Relaxed crystal structures

TiPdGe (F-43m), relaxed in r2SCAN+rVV10:
{"group": "F-43m", "cell": {"a": 5.9}, "sites": [["Ti", "4a", 0, 0, 0], ["Ge", "4b", 0.5, 0.5, 0.5], ["Pd", "4c", 0.25, 0.25, 0.25]]}

HfPdGe (F-43m), relaxed in r2SCAN+rVV10:
{"group": "F-43m", "cell": {"a": 6.081}, "sites": [["Hf", "4a", 0, 0, 0], ["Ge", "4b", 0.5, 0.5, 0.5], ["Pd", "4c", 0.25, 0.25, 0.25]]}

Zr3PdPt2Sn3 (P3m1), relaxed in r2SCAN+rVV10:
{"group": "P3m1", "cell": {"a": 4.491, "c": 10.999}, "sites": [["Zr", "1a", 0, 0, 0], ["Zr", "1c", "2/3", "1/3", 0.3326], ["Zr", "1b", "1/3", "2/3", 0.6662], ["Pd", "1a", 0, 0, 0.2499], ["Pt", "1c", "2/3", "1/3", 0.5826], ["Pt", "1b", "1/3", "2/3", 0.9162], ["Sn", "1a", 0, 0, 0.498], ["Sn", "1c", "2/3", "1/3", 0.8331], ["Sn", "1b", "1/3", "2/3", 0.1677]]}

Hf3PdPt2Sn3 (P3m1), relaxed in r2SCAN+rVV10:
{"group": "P3m1", "cell": {"a": 4.467, "c": 10.939}, "sites": [["Hf", "1a", 0, 0, 0], ["Hf", "1c", "2/3", "1/3", 0.3327], ["Hf", "1b", "1/3", "2/3", 0.6663], ["Pd", "1a", 0, 0, 0.25], ["Pt", "1c", "2/3", "1/3", 0.5827], ["Pt", "1b", "1/3", "2/3", 0.9163], ["Sn", "1a", 0, 0, 0.4979], ["Sn", "1c", "2/3", "1/3", 0.8331], ["Sn", "1b", "1/3", "2/3", 0.1681]]}

Ti3PdPt2Ge3 (P3m1), relaxed in r2SCAN+rVV10:
{"group": "P3m1", "cell": {"a": 4.187, "c": 10.253}, "sites": [["Ti", "1a", 0, 0, 0], ["Ti", "1c", "2/3", "1/3", 0.3313], ["Ti", "1b", "1/3", "2/3", 0.6657], ["Pd", "1a", 0, 0, 0.2494], ["Pt", "1c", "2/3", "1/3", 0.5818], ["Pt", "1b", "1/3", "2/3", 0.9159], ["Ge", "1a", 0, 0, 0.4976], ["Ge", "1c", "2/3", "1/3", 0.8325], ["Ge", "1b", "1/3", "2/3", 0.1672]]}

Ta2OsPdSn2 (P-4m2), relaxed in r2SCAN+rVV10:
{"group": "P-4m2", "cell": {"a": 4.369, "c": 6.212}, "sites": [["Pd", "1a", 0, 0, 0], ["Os", "1c", 0.5, 0.5, 0.5], ["Ta", "2g", 0, 0.5, 0.26], ["Sn", "2g", 0, 0.5, 0.7547]]}
